Relaxed structures: P4mm BaTiO3(100) on F-43m ZnS(110)

4 cells of BaTiO3(100) on 3 of ZnS(110), with [010] along [1-10]; the film is strained by −0.2% and −4.5% in the plane and +4.4% along its normal. The learned potential PET-MAD placed the film on the substrate, for up to three pairs of terminations. DFT then relaxed up to 6 Å on each side of the interface, with the rest of the substrate held and the rest of the film rigid, and the same atoms of each slab alone.

The strained slab of P4mm BaTiO3(100) alone (20 Ba, 60 O and 20 Ti atoms), relaxed in r2SCAN+rVV10:
100
Lattice="3.7975 0 0 0 16.1114 0 0 0 32" pbc="T T F"
O 0.127 1.521 6.704
O 0.127 5.549 6.703
O 0.127 9.577 6.704
O 0.127 13.605 6.703
O 2.026 3.524 6.828
O 2.026 7.552 6.827
O 2.026 11.579 6.828
O 2.026 15.608 6.827
Ti 2.026 1.704 6.942
Ti 2.026 5.732 6.942
Ti 2.026 9.76 6.942
Ti 2.026 13.788 6.942
O 2.026 1.609 8.79
Ba 0.127 3.663 8.844
O 2.026 5.637 8.789
Ba 0.127 7.691 8.844
O 2.026 9.665 8.79
Ba 0.127 11.719 8.844
O 2.026 13.693 8.789
Ba 0.127 15.747 8.844
O 0.127 1.558 10.851
O 2.026 3.572 10.911
O 0.127 5.586 10.851
O 2.026 7.6 10.911
O 0.127 9.614 10.851
O 2.026 11.628 10.911
O 0.127 13.642 10.851
O 2.026 15.656 10.911
Ti 2.026 1.723 10.988
Ti 2.026 5.751 10.988
Ti 2.026 9.779 10.988
Ti 2.026 13.806 10.988
O 2.026 1.629 12.863
O 2.026 5.657 12.863
O 2.026 9.685 12.863
O 2.026 13.713 12.863
Ba 0.128 3.683 13.022
Ba 0.128 7.711 13.022
Ba 0.128 11.739 13.022
Ba 0.128 15.766 13.022
O 0.126 1.566 14.97
O 2.026 3.571 15.033
O 0.126 5.594 14.97
O 2.026 7.599 15.033
O 0.126 9.622 14.97
O 2.026 11.627 15.033
O 0.126 13.65 14.97
O 2.026 15.655 15.033
Ti 2.026 1.734 15.177
Ti 2.026 5.762 15.177
Ti 2.026 9.79 15.177
Ti 2.026 13.818 15.177
O 2.026 1.629 17.015
O 2.026 5.657 17.015
O 2.026 9.685 17.015
O 2.026 13.713 17.015
Ba 0.128 3.683 17.174
Ba 0.128 7.711 17.174
Ba 0.128 11.739 17.174
Ba 0.128 15.766 17.174
O 0.126 1.566 19.122
O 0.126 5.594 19.122
O 0.126 9.622 19.122
O 0.126 13.65 19.122
O 2.026 3.571 19.186
O 2.026 7.599 19.186
O 2.026 11.627 19.186
O 2.026 15.655 19.186
Ti 2.026 1.734 19.329
Ti 2.026 5.762 19.329
Ti 2.026 9.79 19.329
Ti 2.026 13.818 19.329
O 2.025 1.649 21.214
O 2.025 5.677 21.214
O 2.025 9.705 21.214
O 2.025 13.733 21.214
Ba 0.126 3.696 21.251
Ba 0.126 7.723 21.251
Ba 0.126 11.751 21.251
Ba 0.126 15.779 21.251
O 0.127 1.624 23.283
O 2.026 3.639 23.347
O 0.127 5.652 23.283
O 2.026 7.667 23.347
O 0.127 9.68 23.283
O 2.026 11.694 23.347
O 0.127 13.708 23.283
O 2.026 15.722 23.347
Ti 2.019 1.711 23.38
Ti 2.019 5.739 23.38
Ti 2.019 9.767 23.38
Ti 2.019 13.794 23.38
O 2.024 1.656 25.265
Ba 0.125 3.696 25.27
O 2.024 5.684 25.265
Ba 0.125 7.724 25.27
O 2.024 9.712 25.265
Ba 0.125 11.752 25.27
O 2.024 13.74 25.265
Ba 0.125 15.78 25.27

The interface (20 Ba, 60 O, 30 S, 20 Ti and 30 Zn atoms), relaxed in r2SCAN+rVV10:
160
Lattice="3.7975 0 0 0 16.1114 0 0 0 51.84" pbc="T T F"
S 3.796 4.121 6.606
S 3.796 9.491 6.606
S 3.796 14.861 6.606
Zn 1.896 3.067 7.171
Zn 1.896 8.438 7.171
Zn 1.896 13.809 7.171
Zn 0.002 5.366 8.546
Zn 0.002 10.737 8.546
Zn 0.002 16.107 8.546
S 1.9 1.343 8.648
S 1.9 6.714 8.648
S 1.9 12.084 8.648
S 0.001 4.047 10.505
S 0.001 9.418 10.505
S 0.001 14.788 10.505
Zn 1.9 2.696 10.554
Zn 1.9 8.066 10.554
Zn 1.9 13.437 10.554
Zn 0 0 12.425
S 1.899 1.343 12.425
Zn 0 5.37 12.425
S 1.899 6.713 12.425
Zn 0 10.741 12.425
S 1.899 12.084 12.425
Zn 1.899 2.685 14.323
S 0 4.028 14.323
Zn 1.899 8.056 14.323
S 0 9.398 14.323
Zn 1.899 13.426 14.323
S 0 14.769 14.323
Zn 0 0 16.222
S 1.899 1.343 16.222
Zn 0 5.37 16.222
S 1.899 6.713 16.222
Zn 0 10.741 16.222
S 1.899 12.084 16.222
Zn 1.899 2.685 18.121
S 0 4.028 18.121
Zn 1.899 8.056 18.121
S 0 9.398 18.121
Zn 1.899 13.426 18.121
S 0 14.769 18.121
S 1.898 1.354 20.002
S 1.898 6.672 19.97
Zn 3.797 10.774 19.964
S 1.898 12.106 20.025
Zn 3.797 5.322 20.086
Zn 3.797 16.092 20.087
S 3.797 9.36 21.826
Zn 1.898 2.725 21.887
Zn 1.898 7.99 21.871
Zn 1.898 13.587 21.879
S 3.797 4.047 22.044
S 3.796 14.826 21.989
Zn 3.796 11.13 23.203
S 1.898 1.254 23.679
S 1.898 6.69 23.695
S 1.897 12.171 23.824
Zn 3.797 5.384 24.116
Zn 3.797 1.06 24.773
O 3.797 4.899 25.951
O 3.797 0.885 26.616
Ba 1.898 3.075 26.719
Ba 1.898 6.994 26.749
Ba 1.898 14.888 26.746
Ba 1.898 10.966 26.806
O 3.797 9.014 26.899
O 3.797 12.999 26.922
O 1.898 5.029 28.604
O 1.898 1.038 28.654
O 3.797 3.093 28.671
O 3.797 6.946 28.742
O 3.797 15.119 28.728
Ti 3.797 0.852 28.79
Ti 3.797 8.941 28.782
O 1.898 8.993 28.841
O 3.797 11.013 28.817
Ti 3.797 12.905 28.813
O 1.898 13.069 28.837
Ti 3.797 4.96 28.986
O 3.797 0.966 30.693
Ba 1.898 2.865 30.817
O 3.797 4.952 30.782
O 3.797 8.963 30.842
O 3.797 13.04 30.837
Ba 1.898 14.974 30.839
Ba 1.898 7.044 30.87
Ba 1.898 10.973 30.878
O 1.898 0.991 32.814
O 1.898 5.019 32.814
O 1.898 9.047 32.814
O 1.898 13.075 32.814
O 3.797 3.014 32.877
O 3.797 7.042 32.877
O 3.797 11.07 32.877
O 3.797 15.098 32.877
Ti 0 0.823 33.02
Ti 0 4.851 33.02
Ti 0 8.879 33.02
Ti 0 12.907 33.02
O 3.797 0.928 34.858
O 3.797 4.956 34.858
O 3.797 8.984 34.858
O 3.797 13.012 34.858
Ba 1.899 2.902 35.017
Ba 1.899 6.93 35.017
Ba 1.899 10.958 35.017
Ba 1.899 14.986 35.017
O 1.898 0.991 36.966
O 3.797 3.014 37.029
O 1.898 5.019 36.966
O 3.797 7.042 37.029
O 1.898 9.047 36.966
O 3.797 11.07 37.029
O 1.898 13.075 36.966
O 3.797 15.098 37.029
Ti 0 0.823 37.173
Ti 0 4.851 37.173
Ti 0 8.879 37.173
Ti 0 12.907 37.173
O 3.797 0.928 39.011
O 3.797 4.956 39.011
O 3.797 8.984 39.011
O 3.797 13.012 39.011
Ba 1.899 2.902 39.17
Ba 1.899 6.93 39.17
Ba 1.899 10.958 39.17
Ba 1.899 14.986 39.17
O 1.899 0.972 41.109
O 0.002 2.997 41.142
O 1.899 5 41.109
O 0.002 7.025 41.142
O 1.899 9.027 41.109
O 0.002 11.053 41.142
O 1.899 13.055 41.109
O 0.002 15.08 41.142
Ti 3.794 0.836 41.196
Ti 3.794 4.864 41.196
Ti 3.794 8.892 41.196
Ti 3.794 12.919 41.196
O 0 0.922 43.155
Ba 1.898 2.893 43.232
O 0 4.95 43.155
Ba 1.898 6.921 43.232
O 0 8.978 43.155
Ba 1.898 10.948 43.232
O 0 13.006 43.155
Ba 1.898 14.976 43.232
Ti 3.794 0.798 45.096
Ti 3.794 4.826 45.096
Ti 3.794 8.854 45.096
Ti 3.794 12.881 45.096
O 0.004 3.055 45.166
O 0.004 7.083 45.166
O 0.004 11.11 45.166
O 0.004 15.138 45.166
O 1.903 1.015 45.258
O 1.903 5.043 45.258
O 1.903 9.07 45.258
O 1.903 13.098 45.258

The strained slab of P4mm BaTiO3(100) alone (20 Ba, 60 O and 20 Ti atoms), relaxed in r2SCAN+rVV10:
100
Lattice="3.7975 0 0 0 16.1114 0 0 0 32" pbc="T T F"
O 3.796 0.961 6.795
Ba 1.897 2.941 6.809
O 3.796 4.988 6.794
Ba 1.897 6.968 6.809
O 3.796 9.017 6.794
Ba 1.897 10.997 6.809
O 3.796 13.044 6.794
Ba 1.897 15.024 6.809
O 1.897 0.994 8.746
O 3.796 3.008 8.734
O 1.897 5.022 8.745
O 3.796 7.036 8.733
O 1.897 9.05 8.745
O 3.796 11.063 8.733
O 1.897 13.078 8.745
O 3.796 15.091 8.733
Ti 3.796 0.881 8.766
Ti 3.796 4.909 8.767
Ti 3.796 8.937 8.766
Ti 3.796 12.965 8.767
O 3.796 0.954 10.761
Ba 1.897 2.941 10.82
O 3.796 4.982 10.76
Ba 1.897 6.969 10.82
O 3.796 9.01 10.76
Ba 1.897 10.996 10.82
O 3.796 13.038 10.76
Ba 1.897 15.024 10.82
O 1.896 1.007 12.764
O 3.796 3.03 12.827
O 1.896 5.035 12.764
O 3.796 7.058 12.827
O 1.896 9.063 12.764
O 3.796 11.086 12.827
O 1.896 13.091 12.764
O 3.796 15.114 12.827
Ti 3.796 0.839 12.97
Ti 3.796 4.867 12.97
Ti 3.796 8.895 12.97
Ti 3.796 12.923 12.97
O 3.796 0.944 14.808
O 3.796 4.972 14.808
O 3.796 9 14.808
O 3.796 13.028 14.808
Ba 1.898 2.918 14.967
Ba 1.898 6.946 14.967
Ba 1.898 10.974 14.967
Ba 1.898 15.002 14.967
O 1.896 1.007 16.916
O 1.896 5.035 16.916
O 1.896 9.063 16.916
O 1.896 13.091 16.916
O 3.796 3.03 16.979
O 3.796 7.058 16.979
O 3.796 11.086 16.979
O 3.796 15.114 16.979
Ti 3.796 0.839 17.123
Ti 3.796 4.867 17.123
Ti 3.796 8.895 17.123
Ti 3.796 12.923 17.123
O 3.796 0.944 18.961
O 3.796 4.972 18.961
O 3.796 9 18.961
O 3.796 13.028 18.961
Ba 1.898 2.918 19.12
Ba 1.898 6.946 19.12
Ba 1.898 10.974 19.12
Ba 1.898 15.002 19.12
Ti 3.793 0.852 21.146
O 1.898 0.988 21.059
O 0 3.013 21.092
Ti 3.793 4.88 21.146
O 1.898 5.016 21.059
O 0 7.041 21.092
Ti 3.793 8.908 21.146
O 1.898 9.043 21.059
O 0 11.069 21.092
Ti 3.793 12.935 21.146
O 1.898 13.071 21.059
O 0 15.096 21.092
O 3.796 0.938 23.105
O 3.796 4.966 23.105
O 3.796 8.994 23.105
O 3.796 13.022 23.105
Ba 1.897 2.909 23.182
Ba 1.897 6.937 23.182
Ba 1.897 10.964 23.182
Ba 1.897 14.992 23.182
Ti 3.792 0.814 25.046
Ti 3.792 4.842 25.046
Ti 3.792 8.87 25.046
Ti 3.792 12.897 25.046
O 0.002 3.071 25.116
O 0.002 7.099 25.116
O 0.002 11.126 25.116
O 0.002 15.154 25.116
O 1.901 1.031 25.208
O 1.901 5.059 25.208
O 1.901 9.086 25.208
O 1.901 13.114 25.208
